Relaxed structures from a DFT study of these cases:
- Al on Ga's site with added H near the interface of amorphous SiO2 on amorphous InGaZnO4
- Al on Ga's site near the interface of amorphous SiO2 on amorphous InGaZnO4

They can include metastable forms and reference structures, such as a clean host or a free molecule. Learned potentials proposed many of the starting structures, and made any amorphous part.

A periodic cell (Ga20HIn20O150Si35Zn20, charge +2, net moment 1 μB), relaxed in r2SCAN:
246
Lattice="11 0 0 0 11 0 0 0 26.3236" pbc="T T T"
Si 9.363 10.081 0.1
O 4.765 10.268 0.113
O 7.668 9.953 0.191
O 6.757 1.875 0.422
O 9.817 0.538 0.491
Zn 8.885 2.131 0.521
O 1.582 7.457 0.513
O 4.676 3.721 0.589
Zn 0.464 5.781 0.567
Ga 6.315 0.134 0.74
O 2.166 2.482 0.737
O 2.109 10.39 0.832
In 5.421 5.782 0.914
O 9.555 6.024 0.974
O 6.609 7.492 1.162
O 10.046 9.022 1.157
In 8.616 7.59 1.813
Ga 0.959 8.726 1.861
Zn 3.035 3.854 1.952
O 9.119 3.226 2.106
In 1.917 0.986 2.203
O 1.099 4.714 2.178
O 6.089 10.783 2.52
O 4.324 5.395 2.68
Zn 4.654 9.365 2.675
Ga 10.74 3.584 2.839
O 2.784 8.445 2.822
O 0.043 7.471 3.064
O 6.042 2.814 3.197
O 0.765 10.227 3.16
Zn 7.89 2.422 3.278
O 0.506 2.012 3.384
O 3.541 10.922 3.357
O 3.183 2.534 3.45
O 8.176 8.529 3.624
Zn 3.719 6.981 3.745
Ga 5.558 4.484 3.785
Zn 0.861 5.888 3.838
O 7.022 5.601 3.866
Zn 7.465 10.284 3.852
In 5.065 1.187 4.034
Ga 2.289 9.799 4.136
O 8.576 0.861 4.198
O 5.173 8.239 4.306
O 10.392 4.504 4.479
In 10.654 0.577 4.665
In 9.97 8.125 4.718
Zn 6.868 7.384 4.797
O 2.439 6.141 4.94
Ga 2.543 2.196 5.151
In 8.425 4.899 5.285
O 6.28 10.912 5.344
O 1.731 0.554 5.442
O 4.773 4.581 5.455
O 7.248 3.194 5.663
O 2.652 9.01 5.719
O 10.372 9.82 5.75
O 8.592 6.913 5.814
O 4.245 1.857 5.926
Zn 5.11 9.319 6.004
O 0.189 6.988 6.076
In 7.904 1.281 6.303
O 10.066 1.838 6.317
O 1.865 3.543 6.292
Zn 10.865 3.619 6.288
Ga 3.165 4.974 6.291
Ga 1.911 7.488 6.448
Ga 5.643 3.532 6.757
O 6.255 7.962 7.012
O 9.411 4.71 7.256
In 2.06 10.487 7.271
O 3.06 6.415 7.44
Ga 10 6.526 7.444
Zn 10.365 9.503 7.646
O 4.274 10.158 7.591
O 8.221 10.514 7.597
Ga 4.5 0.987 7.653
O 6.123 1.836 7.673
O 6.525 4.903 7.776
O 3.981 3.906 7.89
Ga 7.572 8.718 7.999
O 1.448 8.608 8.105
O 2.755 1.262 8.278
Zn 10.366 1.632 8.317
Zn 5.57 6.614 8.34
O 9.254 8.03 8.281
Ga 2.365 3.05 8.427
O 8.465 2.187 8.509
H 8.329 10.928 8.467
O 0.326 10.967 8.456
Ga 7.966 4.019 8.594
O 0.372 6.088 8.72
O 0.532 3.213 8.768
In 2.234 6.992 9.369
Ga 6.729 1.534 9.503
O 4.314 7.685 9.49
Ga 10.764 4.652 9.668
O 6.898 9.171 9.657
O 5.001 0.727 9.767
Zn 4.816 4.179 9.79
In 4.778 9.639 9.785
O 8.926 4.938 9.905
O 6.585 3.327 10.036
Zn 0.902 9.711 10.041
O 3.111 3.087 10.235
O 6.246 6.156 10.43
O 3.448 5.611 10.554
O 2.809 10.125 10.738
O 10.24 10.391 10.82
O 7.617 0.738 10.931
In 3.052 1.148 10.87
O 1.346 8.033 11.068
In 8.333 9.637 11.087
Ga 7.907 5.902 11.174
O 0.514 5.013 11.321
Ga 4.734 6.785 11.294
O 9.773 2.589 11.423
Zn 2.354 4.313 11.517
O 8.909 7.369 11.678
Ga 10.516 0.938 11.81
O 1.228 1.605 11.926
In 7.772 2.693 11.871
O 4.755 8.546 12.046
In 0.126 6.939 12.347
O 5.709 2.625 12.525
Zn 10.594 3.888 12.64
O 7.63 4.705 12.564
In 2.672 8.968 12.732
O 3.572 1.127 12.978
O 4.523 5.76 13.05
O 7.558 9.495 13.006
O 9.883 0.09 13.393
O 2.412 4.186 13.444
O 2.161 6.896 13.391
Si 5.036 1.489 13.522
Zn 8.51 7.868 13.623
Ga 5.724 9.159 13.587
O 5.885 0.15 13.708
O 10.218 5.549 13.652
O 10.403 8.438 13.67
O 1.348 10.24 13.741
In 5.985 4.422 13.84
Zn 7.879 0.216 13.932
In 1.827 1.984 13.939
Si 3.073 5.636 13.892
O 8.185 2.135 14.033
Si 10.813 9.936 14.128
O 10.833 2.708 14.155
O 6.572 7.661 14.402
O 4.039 9.207 14.525
O 5.055 2.643 14.688
Si 9.44 2.587 14.995
Si 9.768 5.49 15.207
O 8.649 6.684 15.42
O 9.08 4.07 15.54
O 3.444 5.628 15.466
O 6.396 5.251 15.596
Si 6.993 6.715 15.667
O 10.35 10.067 15.688
O 2.299 1.968 15.867
O 0.053 5.709 16.134
Si 4.018 9.643 16.113
O 9.688 1.577 16.222
O 5.352 10.545 16.283
O 7.87 10.783 16.4
O 2.713 10.468 16.557
Si 9.481 0.03 16.65
O 4.405 3.685 17.001
Si 3.598 5.075 16.994
Si 2.47 0.988 17.119
O 6.643 7.397 17.074
O 4.197 8.393 17.099
Si 6.489 0.149 17.241
O 6.267 1.747 17.362
O 2.099 4.896 17.593
Si 0.597 5.5 17.636
Si 5.242 7.46 17.906
O 3.754 1.405 18.038
Si 4.942 2.505 17.955
O 4.469 6.048 17.962
O 1.177 1.02 18.079
O 9.878 10.777 18.179
O 0.619 6.981 18.285
O 10.594 4.539 18.471
O 6.482 10.489 18.713
Si 10.902 0.736 19.015
O 10.042 2.077 19.298
O 5.717 8.05 19.342
O 5.357 3.106 19.398
O 2.633 8.076 19.63
Si 1.176 7.371 19.739
Si 10.341 3.587 19.76
Si 5.873 9.58 19.91
O 4.351 9.959 20.332
O 0.361 0.039 20.383
O 3.136 4.023 20.411
O 0.181 8.408 20.478
O 1.332 6.021 20.603
O 0.673 3.5 20.659
Si 4.715 3.866 20.664
O 9.129 4.152 20.699
O 5.279 5.376 20.863
Si 3.347 8.821 20.889
Si 1.786 4.559 21.093
Si 0.627 9.742 21.298
O 6.739 9.751 21.253
O 2.187 9.58 21.718
O 4.075 7.669 21.785
O 4.978 3.023 22.016
Si 5.035 6.404 22.09
Si 8.843 3.974 22.282
O 6.502 6.951 22.45
O 7.557 3.041 22.533
O 1.95 4.656 22.692
O 10.806 9.877 22.661
O 6.073 0.833 22.831
Si 6.745 10.363 22.776
O 8.922 8.046 22.863
Si 6.123 2.428 22.983
O 10.194 3.424 22.98
O 8.567 5.407 23.066
O 8.317 10.607 23.12
Si 7.879 6.888 23.246
O 4.395 5.543 23.338
Si 9.447 9.498 23.399
O 6.06 9.384 23.845
Si 2.944 5.028 23.894
O 5.796 2.855 24.521
Si 10.601 3.418 24.551
O 2.365 6.32 24.706
O 0.761 2.324 24.814
O 2.994 3.676 24.811
O 7.602 6.936 24.858
O 9.753 9.463 24.98
O 2.858 9.063 25.083
O 3.013 0.894 25.158
O 10.927 4.898 25.176
O 9.147 3.145 25.271
Si 2.265 2.345 25.436
In 8.728 5.241 25.605
In 6.175 8.443 25.622
Si 2.77 7.542 25.689
Si 3.169 10.443 25.915
Si 5.973 3.188 26.09
O 4.324 7.24 26.16
O 6.901 4.531 26.314

A periodic cell (Ga20HIn20O150Si35Zn20, charge +2, net moment 1 μB), relaxed in r2SCAN:
246
Lattice="11 0 0 0 11 0 0 0 26.3236" pbc="T T T"
Si 9.347 10.094 0.123
O 7.651 9.954 0.2
O 4.73 10.245 0.195
O 6.736 1.872 0.41
O 1.581 7.434 0.518
O 9.768 0.541 0.592
Zn 8.842 2.15 0.63
O 4.672 3.723 0.578
Zn 0.484 5.751 0.557
Ga 6.3 0.138 0.736
O 2.17 2.477 0.735
O 2.044 10.374 0.809
In 5.447 5.771 0.913
O 9.578 5.971 0.997
O 10.04 9 1.138
O 6.667 7.458 1.175
Zn 3.033 3.85 1.948
In 8.676 7.541 1.877
Ga 0.933 8.725 1.853
In 1.851 0.977 2.174
O 9.066 3.214 2.231
O 1.094 4.72 2.198
O 6.098 10.837 2.533
O 4.325 5.374 2.663
Zn 4.644 9.356 2.652
O 2.692 8.445 2.821
Ga 10.714 3.623 2.873
O 10.961 7.486 3.078
O 6.048 2.854 3.217
O 0.728 10.248 3.158
O 3.519 10.901 3.277
O 0.48 2.031 3.369
O 3.167 2.523 3.446
Zn 7.895 2.497 3.529
O 8.197 8.572 3.642
Zn 3.636 6.95 3.661
Ga 5.59 4.538 3.784
Zn 7.498 10.325 3.802
In 4.988 1.231 3.918
O 7.061 5.643 3.887
Zn 0.829 5.926 3.853
Ga 2.263 9.821 4.13
O 5.115 8.146 4.195
O 8.54 0.853 4.393
O 10.397 4.551 4.518
In 10.685 0.615 4.674
Zn 6.845 7.442 4.795
In 9.984 8.212 4.776
O 2.421 6.145 4.935
Ga 2.589 2.21 5.178
O 6.003 10.614 5.193
O 1.808 0.549 5.395
In 8.451 5.014 5.358
O 4.817 4.598 5.457
O 7.357 3.219 5.628
O 2.686 8.984 5.701
O 10.644 9.851 5.787
O 4.325 1.87 5.894
O 8.577 7.031 5.855
Zn 4.784 9.045 5.992
H 6.488 10.769 6.02
O 0.178 7.016 6.11
O 1.931 3.568 6.295
Zn 10.935 3.756 6.347
Ga 3.202 5.007 6.259
O 10.281 1.913 6.37
In 8.193 1.479 6.513
Ga 1.882 7.513 6.514
Ga 5.68 3.512 6.738
O 6.163 7.916 6.956
O 8.066 10.495 7.206
O 9.453 4.824 7.302
In 1.979 10.496 7.252
O 3.023 6.388 7.449
Ga 9.985 6.688 7.518
O 6.196 1.795 7.612
Zn 9.973 9.885 7.609
O 4.249 10.156 7.573
Ga 4.512 0.98 7.654
O 6.592 4.902 7.726
Ga 7.471 8.852 7.849
O 4.063 3.897 7.896
O 2.74 1.286 8.197
O 1.585 8.631 8.165
O 9.175 8.189 8.286
Zn 10.486 1.726 8.446
Ga 2.43 3.078 8.417
Zn 5.662 6.601 8.379
O 8.566 2.265 8.527
O 0.291 10.992 8.472
Ga 7.989 4.071 8.634
O 0.601 3.334 8.749
O 0.341 6.234 8.797
In 2.289 6.99 9.404
Ga 6.779 1.481 9.455
O 4.357 7.65 9.495
O 6.84 9.212 9.56
O 5.004 0.751 9.69
Ga 10.795 4.74 9.671
In 4.74 9.637 9.724
Zn 4.847 4.145 9.807
O 6.621 3.297 9.99
O 8.958 4.939 9.954
Zn 0.889 9.632 9.975
O 3.136 3.064 10.232
O 6.288 6.142 10.431
O 3.491 5.578 10.563
O 2.826 10.118 10.714
O 10.27 10.335 10.832
O 7.632 0.731 10.91
In 3.069 1.131 10.877
In 8.334 9.609 10.942
O 1.388 8.022 11.1
Ga 7.94 5.911 11.208
O 0.553 5.004 11.332
Ga 4.768 6.77 11.3
O 9.804 2.546 11.403
Zn 2.385 4.29 11.524
O 8.952 7.37 11.666
Ga 10.544 0.891 11.803
In 7.796 2.691 11.833
O 1.248 1.584 11.923
O 4.759 8.524 12.049
In 0.16 6.924 12.371
O 5.734 2.608 12.514
Zn 10.618 3.855 12.624
O 7.647 4.686 12.562
In 2.692 8.955 12.734
O 7.557 9.488 12.88
O 3.6 1.111 12.975
O 4.557 5.746 13.057
O 9.917 0.072 13.397
O 2.45 4.162 13.446
O 2.188 6.875 13.404
Si 5.065 1.476 13.519
O 10.236 5.519 13.643
Zn 8.532 7.915 13.592
Ga 5.746 9.161 13.563
O 5.915 0.137 13.709
O 10.43 8.42 13.692
Zn 7.914 0.206 13.78
In 6.017 4.4 13.85
O 1.374 10.23 13.754
In 1.844 1.956 13.94
Si 3.104 5.617 13.896
O 8.207 2.117 13.993
Si 10.84 9.92 14.144
O 10.852 2.687 14.151
O 6.641 7.712 14.41
O 4.066 9.207 14.522
O 5.085 2.628 14.686
Si 9.449 2.562 14.976
Si 9.781 5.464 15.198
O 8.682 6.67 15.422
O 9.077 4.046 15.514
O 3.467 5.612 15.47
O 6.403 5.282 15.581
Si 7.032 6.732 15.664
O 10.368 10.054 15.698
O 2.345 1.956 15.859
O 0.067 5.658 16.132
Si 4.041 9.636 16.112
O 9.681 1.556 16.209
O 5.366 10.545 16.296
O 7.885 10.741 16.457
O 2.733 10.455 16.563
Si 9.489 0.011 16.66
O 4.432 3.675 17
Si 3.622 5.064 16.998
Si 2.499 0.98 17.117
O 6.67 7.4 17.077
O 4.217 8.378 17.09
Si 6.504 0.135 17.263
O 6.293 1.739 17.375
O 2.123 4.888 17.599
Si 0.613 5.475 17.636
Si 5.265 7.451 17.901
O 3.777 1.397 18.042
Si 4.966 2.496 17.957
O 4.497 6.036 17.963
O 1.2 1.036 18.067
O 9.918 10.767 18.183
O 0.617 6.961 18.278
O 10.622 4.513 18.487
O 6.464 10.493 18.744
Si 10.937 0.729 19.013
O 10.067 2.058 19.315
O 5.723 8.04 19.344
O 5.366 3.107 19.401
O 2.627 8.043 19.64
Si 1.159 7.358 19.736
Si 10.366 3.567 19.778
Si 5.859 9.566 19.924
O 4.333 9.931 20.344
O 0.422 0.032 20.373
O 3.151 4.072 20.401
O 0.168 8.408 20.466
O 1.288 6.013 20.614
O 0.694 3.481 20.685
Si 4.724 3.87 20.662
O 9.151 4.132 20.714
O 5.326 5.361 20.885
Si 3.341 8.783 20.901
Si 1.792 4.565 21.098
Si 0.632 9.73 21.296
O 6.712 9.722 21.279
O 2.18 9.527 21.743
O 4.083 7.637 21.792
O 4.955 3.007 22.009
Si 5.06 6.388 22.107
Si 8.842 3.957 22.293
O 7.537 3.046 22.53
O 6.517 6.957 22.479
O 10.796 9.895 22.646
O 1.97 4.665 22.694
O 6.056 0.825 22.828
Si 6.728 10.354 22.791
O 8.941 8.051 22.895
Si 6.106 2.421 22.974
O 10.166 3.376 23.016
O 8.585 5.399 23.07
O 8.302 10.609 23.113
Si 7.904 6.881 23.259
O 4.422 5.523 23.355
Si 9.447 9.52 23.404
Si 2.967 5.008 23.9
O 6.053 9.398 23.891
O 5.778 2.849 24.51
Si 10.596 3.378 24.581
O 2.398 6.288 24.735
O 0.766 2.288 24.823
O 3.002 3.644 24.798
O 7.632 6.924 24.872
O 9.758 9.537 24.986
O 2.868 9.04 25.096
O 3.026 0.871 25.174
O 10.938 4.87 25.173
O 9.165 3.114 25.346
Si 2.273 2.322 25.434
In 8.743 5.223 25.615
In 6.216 8.421 25.646
Si 2.785 7.522 25.71
Si 3.152 10.419 25.934
Si 5.964 3.183 26.075
O 4.34 7.243 26.197
O 6.904 4.518 26.295

A periodic cell (Ga20HIn20O150Si35Zn20, charge +2, net moment 1 μB), relaxed in r2SCAN:
246
Lattice="11 0 0 0 11 0 0 0 26.3236" pbc="T T T"
Si 9.367 10.085 0.103
O 4.761 10.269 0.139
O 7.671 9.957 0.192
O 6.76 1.881 0.412
O 9.816 0.542 0.501
Zn 8.887 2.137 0.531
O 1.589 7.458 0.516
O 4.681 3.728 0.59
Zn 0.473 5.783 0.572
Ga 6.321 0.142 0.739
O 2.171 2.487 0.742
O 2.101 10.391 0.833
In 5.431 5.786 0.914
O 9.565 6.023 0.984
O 6.625 7.492 1.167
O 10.053 9.025 1.158
In 8.63 7.591 1.828
Ga 0.968 8.733 1.86
Zn 3.046 3.86 1.955
O 9.129 3.227 2.119
In 1.921 0.991 2.204
O 1.112 4.722 2.187
O 6.104 10.803 2.521
O 4.336 5.404 2.682
Zn 4.661 9.382 2.652
Ga 10.751 3.594 2.846
O 2.785 8.454 2.818
O 0.052 7.476 3.066
O 6.06 2.83 3.196
O 0.772 10.236 3.166
Zn 7.906 2.427 3.303
O 3.55 10.933 3.347
O 0.523 2.024 3.395
O 3.203 2.542 3.455
O 8.195 8.541 3.636
Zn 3.732 6.996 3.737
Ga 5.575 4.498 3.785
Zn 0.874 5.898 3.849
O 7.036 5.62 3.875
Zn 7.473 10.295 3.852
In 5.071 1.205 4.026
Ga 2.303 9.809 4.132
O 8.593 0.862 4.215
O 5.184 8.259 4.278
O 10.401 4.516 4.484
In 10.672 0.582 4.67
In 9.994 8.132 4.729
Zn 6.878 7.404 4.798
O 2.458 6.156 4.948
Ga 2.557 2.208 5.155
In 8.436 4.912 5.292
O 6.282 10.933 5.337
O 1.754 0.564 5.446
O 4.79 4.59 5.454
O 7.265 3.198 5.665
O 2.689 9.025 5.713
O 8.619 6.924 5.825
O 10.419 9.822 5.757
O 4.263 1.878 5.937
Zn 5.109 9.356 5.973
O 0.23 6.992 6.084
In 7.919 1.287 6.319
O 10.087 1.841 6.321
O 1.87 3.562 6.275
Zn 10.875 3.627 6.29
Ga 3.177 4.969 6.282
Ga 1.956 7.502 6.451
Ga 5.65 3.523 6.753
O 6.247 7.964 6.949
O 9.417 4.715 7.259
In 2.078 10.492 7.271
O 3.194 6.451 7.419
Ga 10.032 6.524 7.445
O 4.289 10.167 7.59
O 8.229 10.479 7.577
Ga 4.519 0.994 7.666
O 6.141 1.841 7.687
Zn 10.338 9.527 7.653
O 6.491 4.906 7.789
O 3.976 3.926 7.891
Ga 7.566 8.66 7.983
Zn 5.333 6.625 8.12
O 1.492 8.595 8.097
O 2.777 1.271 8.303
Zn 10.387 1.636 8.313
O 9.266 8.02 8.284
O 0.349 10.964 8.45
O 8.483 2.188 8.502
Ga 2.394 3.064 8.471
H 8.295 10.878 8.458
Ga 7.961 4.032 8.601
O 0.415 6.059 8.702
O 0.555 3.206 8.781
In 2.239 6.999 9.38
Ga 6.766 1.534 9.527
O 4.326 7.697 9.486
O 6.907 9.159 9.633
Ga 10.775 4.643 9.684
O 5.037 0.721 9.779
Zn 4.896 4.26 9.785
In 4.797 9.641 9.792
O 8.938 4.954 9.902
O 6.633 3.325 10.044
Zn 0.916 9.718 10.036
O 3.167 3.103 10.257
O 3.445 5.637 10.543
O 6.22 6.077 10.483
O 2.82 10.125 10.743
O 10.219 10.367 10.764
In 3.077 1.155 10.852
O 7.666 0.743 10.956
O 1.339 8.047 11.07
In 8.333 9.592 11.076
Ga 7.899 5.884 11.189
O 0.555 5.014 11.31
Ga 4.743 6.799 11.292
O 9.815 2.626 11.433
Zn 2.426 4.321 11.55
Ga 10.47 0.928 11.728
O 8.903 7.359 11.68
O 1.217 1.501 11.891
In 7.811 2.725 11.895
O 4.769 8.564 12.042
In 0.142 6.916 12.344
O 5.717 2.609 12.518
O 7.626 4.715 12.602
Zn 10.802 3.837 12.688
In 2.681 8.985 12.724
O 3.581 1.082 12.96
O 7.559 9.475 12.996
O 4.501 5.806 13.059
O 9.882 0.073 13.342
O 2.355 4.278 13.448
O 2.154 6.978 13.421
Si 5.034 1.481 13.517
O 10.261 5.514 13.641
Zn 8.507 7.849 13.622
Ga 5.723 9.161 13.599
O 5.889 0.144 13.714
O 10.419 8.431 13.651
In 5.938 4.435 13.821
O 1.334 10.281 13.8
Zn 7.876 0.219 13.862
Si 3.046 5.687 13.903
In 1.724 1.557 13.957
O 8.206 2.117 14.025
Si 10.774 9.928 14.122
O 10.873 2.621 14.176
O 6.562 7.681 14.438
O 4.024 9.227 14.525
O 5.056 2.639 14.677
Si 9.46 2.559 14.991
Si 9.785 5.472 15.187
O 8.65 6.66 15.376
O 9.114 4.047 15.523
O 3.44 5.672 15.477
O 6.393 5.238 15.58
Si 6.998 6.697 15.668
O 10.297 10.058 15.672
O 2.336 1.869 15.824
O 0.045 5.721 16.138
Si 4.019 9.622 16.126
O 9.672 1.559 16.234
O 5.33 10.556 16.294
O 7.848 10.767 16.437
O 2.706 10.408 16.618
Si 9.452 0.017 16.664
O 4.377 3.68 16.982
Si 3.592 5.085 16.991
Si 2.478 0.952 17.128
O 6.684 7.345 17.101
O 4.243 8.355 17.076
Si 6.467 0.154 17.256
O 6.255 1.755 17.362
O 2.095 4.907 17.597
Si 0.589 5.502 17.638
Si 4.927 2.513 17.945
Si 5.273 7.431 17.914
O 3.749 1.402 18.044
O 4.481 6.028 17.976
O 1.173 1.025 18.07
O 9.888 10.759 18.181
O 0.599 6.98 18.296
O 10.594 4.529 18.471
O 6.455 10.502 18.731
Si 10.905 0.731 19.012
O 10.042 2.068 19.299
O 5.725 8.046 19.346
O 5.343 3.124 19.384
O 2.619 8.064 19.638
Si 1.157 7.368 19.748
Si 10.345 3.579 19.76
Si 5.861 9.577 19.919
O 4.336 9.945 20.338
O 0.377 0.039 20.378
O 3.136 4.049 20.418
O 0.167 8.411 20.485
O 1.304 6.02 20.619
O 0.677 3.493 20.66
Si 4.715 3.877 20.659
O 9.133 4.145 20.7
O 5.295 5.379 20.869
Si 3.336 8.807 20.897
Si 1.778 4.562 21.1
Si 0.622 9.743 21.302
O 6.724 9.749 21.264
O 2.178 9.565 21.73
O 4.069 7.658 21.79
O 4.98 3.022 22.005
Si 5.039 6.401 22.096
Si 8.845 3.974 22.284
O 7.558 3.042 22.535
O 6.5 6.959 22.465
O 1.946 4.654 22.7
O 10.796 9.895 22.658
O 6.066 0.837 22.837
Si 6.734 10.365 22.785
O 8.924 8.051 22.866
Si 6.121 2.433 22.98
O 10.194 3.424 22.986
O 8.57 5.409 23.061
O 8.306 10.608 23.129
Si 7.885 6.889 23.248
O 4.398 5.534 23.34
Si 9.444 9.505 23.402
Si 2.946 5.026 23.897
O 6.046 9.394 23.86
O 5.791 2.866 24.516
Si 10.604 3.419 24.556
O 2.375 6.32 24.71
O 0.763 2.324 24.82
O 2.997 3.674 24.814
O 7.615 6.939 24.862
O 9.757 9.471 24.982
O 2.865 9.064 25.088
O 3.017 0.894 25.166
O 10.934 4.9 25.181
O 9.152 3.149 25.279
Si 2.268 2.345 25.44
In 8.737 5.245 25.613
In 6.189 8.443 25.628
Si 2.779 7.542 25.693
Si 3.169 10.443 25.922
Si 5.976 3.195 26.085
O 4.333 7.244 26.165
O 6.906 4.536 26.311

A periodic cell (Ga20HIn20O150Si35Zn20, net moment 1 μB), relaxed in r2SCAN:
246
Lattice="11 0 0 0 11 0 0 0 26.3236" pbc="T T T"
Si 9.326 10.087 0.111
O 4.731 10.294 0.098
O 7.634 9.989 0.151
O 6.736 1.911 0.378
O 9.775 0.556 0.466
O 4.653 3.768 0.542
O 1.564 7.479 0.517
Zn 8.855 2.161 0.611
Zn 0.487 5.779 0.568
Ga 6.29 0.178 0.69
O 2.159 2.524 0.689
O 2.063 10.43 0.787
In 5.442 5.81 0.934
O 9.586 6.014 0.997
O 6.701 7.469 1.156
O 10.005 9.036 1.176
Zn 3.017 3.894 1.931
Ga 0.903 8.722 1.898
In 8.687 7.545 1.958
In 1.871 1.023 2.151
O 9.044 3.268 2.177
O 1.095 4.769 2.203
O 6.078 10.82 2.453
Zn 4.624 9.397 2.568
O 4.316 5.403 2.665
Ga 10.694 3.668 2.843
O 2.673 8.463 2.837
O 6.017 2.881 3.15
O 10.939 7.486 3.103
O 0.711 10.237 3.165
O 3.514 10.94 3.23
O 0.431 2.046 3.268
O 3.148 2.546 3.384
Zn 7.866 2.51 3.467
Zn 3.67 6.989 3.672
O 8.214 8.578 3.72
Ga 5.571 4.538 3.792
Zn 7.396 10.3 3.824
In 5.022 1.231 3.935
O 7.041 5.651 3.931
Zn 0.828 5.941 3.933
O 5.17 8.203 4.089
Ga 2.286 9.875 4.118
O 8.542 0.841 4.236
O 10.387 4.554 4.504
In 10.614 0.648 4.599
Zn 6.877 7.426 4.845
In 10.031 8.261 4.831
O 2.459 6.214 4.97
Ga 2.543 2.262 5.104
O 6.126 10.901 5.202
O 1.723 0.613 5.288
O 4.753 4.568 5.444
In 8.432 4.956 5.382
O 7.287 3.17 5.597
O 2.806 9.158 5.743
Zn 5.001 9.285 5.736
O 4.216 1.864 5.867
O 8.697 6.979 5.88
O 10.644 9.927 5.894
O 0.31 7.122 6.134
O 1.838 3.593 6.202
O 10.11 1.832 6.327
Zn 10.854 3.635 6.333
Ga 3.146 4.973 6.289
In 7.901 1.239 6.356
Ga 2.05 7.605 6.514
Ga 5.643 3.514 6.725
O 6.189 7.878 6.815
In 1.585 10.554 7.111
O 9.464 4.785 7.302
O 3.224 6.443 7.435
O 7.943 10.414 7.433
Ga 10.055 6.647 7.461
Ga 4.416 1.004 7.599
O 6.064 1.829 7.614
O 4.855 10.167 7.572
H 5.825 10.304 7.552
O 6.509 4.92 7.695
Zn 9.82 9.896 7.711
O 3.937 3.856 7.881
Ga 7.475 8.637 7.907
O 2.663 1.144 8.112
Zn 5.308 6.607 8.089
O 1.722 8.708 8.165
O 9.218 8.097 8.315
Zn 10.286 1.718 8.408
O 8.42 2.227 8.412
Ga 2.38 2.956 8.486
Ga 7.909 4.051 8.619
O 0.147 10.998 8.562
O 0.551 3.239 8.739
O 0.428 6.154 8.729
Ga 6.75 1.457 9.402
In 2.295 6.997 9.418
O 4.358 7.649 9.521
Ga 10.774 4.702 9.624
O 6.862 8.992 9.631
O 4.962 0.694 9.724
Zn 4.856 4.16 9.84
O 6.607 3.272 9.942
O 8.938 4.89 9.928
In 4.834 9.588 9.979
Zn 0.957 9.671 10.019
O 3.127 2.997 10.243
O 6.24 5.976 10.532
O 3.451 5.554 10.576
O 7.636 0.639 10.795
O 2.848 10.109 10.837
In 8.385 9.584 10.912
O 10.341 10.268 10.955
In 3.182 1.122 11.072
O 1.371 7.993 11.091
O 0.504 4.955 11.309
Ga 7.911 5.796 11.252
Ga 4.775 6.694 11.342
O 9.751 2.449 11.414
Zn 2.333 4.251 11.514
O 8.952 7.26 11.682
In 7.718 2.579 11.813
Ga 10.593 0.862 11.879
O 1.282 1.593 11.998
O 4.783 8.493 12.055
In 0.126 6.892 12.35
O 5.69 2.463 12.364
Zn 10.499 3.824 12.584
O 7.67 4.561 12.614
In 2.683 8.915 12.768
O 7.583 9.467 12.841
O 3.598 1.097 13.15
O 4.571 5.704 13.094
O 2.189 6.851 13.39
O 9.93 0.047 13.47
O 2.453 4.159 13.452
Si 5.116 1.52 13.588
O 10.236 5.481 13.649
Zn 8.511 7.876 13.56
Ga 5.768 9.184 13.557
O 5.936 0.113 13.687
O 10.403 8.369 13.715
Zn 7.92 0.169 13.788
O 1.366 10.139 13.803
In 5.99 4.207 13.898
Si 3.116 5.608 13.902
In 1.882 2.062 14.019
O 8.204 2.072 14.028
O 10.836 2.69 14.131
Si 10.832 9.86 14.182
O 6.649 7.739 14.414
O 4.083 9.19 14.527
O 5.148 2.532 14.818
Si 9.456 2.533 14.98
Si 9.76 5.434 15.193
O 8.655 6.628 15.423
O 9.083 4.012 15.547
O 6.348 5.29 15.549
O 3.408 5.633 15.493
Si 7.004 6.716 15.639
O 10.364 9.989 15.746
O 2.102 2.035 15.997
O 0.046 5.674 16.126
Si 4.053 9.684 16.091
O 9.737 1.53 16.216
O 5.381 10.584 16.286
O 2.744 10.521 16.502
O 7.896 10.761 16.468
Si 9.504 10.995 16.669
Si 3.591 5.111 17.021
Si 2.47 1.003 17.148
O 4.389 3.731 17.07
O 6.653 7.402 17.056
O 4.216 8.456 17.116
Si 6.512 0.177 17.251
O 6.318 1.776 17.404
O 2.094 4.953 17.645
Si 0.581 5.518 17.629
Si 4.966 2.52 17.94
Si 5.261 7.494 17.887
O 3.792 1.407 18.016
O 4.458 6.103 17.974
O 1.267 0.916 18.224
O 9.911 10.764 18.206
O 0.564 7.012 18.267
O 10.589 4.56 18.485
O 6.474 10.521 18.733
Si 10.918 0.716 19.056
O 10.081 2.082 19.281
O 5.737 8.068 19.336
O 5.363 3.092 19.411
O 2.601 8.11 19.598
Si 1.147 7.398 19.709
Si 10.351 3.591 19.755
Si 5.871 9.596 19.907
O 4.345 9.963 20.33
O 3.136 4.051 20.416
O 0.277 0.057 20.478
O 0.162 8.423 20.481
O 1.322 6.046 20.566
O 0.67 3.527 20.676
Si 4.714 3.861 20.657
O 9.121 4.128 20.686
O 5.3 5.362 20.864
Si 3.333 8.824 20.862
Si 1.783 4.597 21.082
Si 0.611 9.738 21.331
O 6.727 9.76 21.26
O 4.055 7.654 21.741
O 2.183 9.582 21.709
O 4.952 3.007 22.009
Si 5.034 6.409 22.069
Si 8.825 3.967 22.268
O 6.492 6.977 22.43
O 7.536 3.035 22.509
O 1.938 4.738 22.678
O 10.835 9.824 22.723
Si 6.752 10.361 22.784
O 6.075 0.831 22.855
O 8.917 8.042 22.852
Si 6.106 2.43 22.976
O 10.156 3.414 22.994
O 8.547 5.409 23.015
O 8.333 10.603 23.105
Si 7.87 6.883 23.225
O 4.398 5.561 23.325
Si 9.444 9.481 23.418
Si 2.947 5.053 23.884
O 6.081 9.379 23.857
O 5.778 2.892 24.496
Si 10.58 3.426 24.563
O 2.992 3.673 24.748
O 2.398 6.325 24.741
O 0.75 2.334 24.783
O 7.604 6.922 24.834
O 9.719 9.437 25.001
O 2.998 0.907 25.113
O 2.843 9.072 25.071
O 10.928 4.915 25.157
O 9.153 3.159 25.326
Si 2.257 2.36 25.397
In 8.732 5.264 25.64
In 6.226 8.444 25.647
Si 2.773 7.566 25.717
Si 3.14 10.464 25.892
Si 5.956 3.226 26.067
O 4.328 7.294 26.213
O 6.893 4.557 26.291
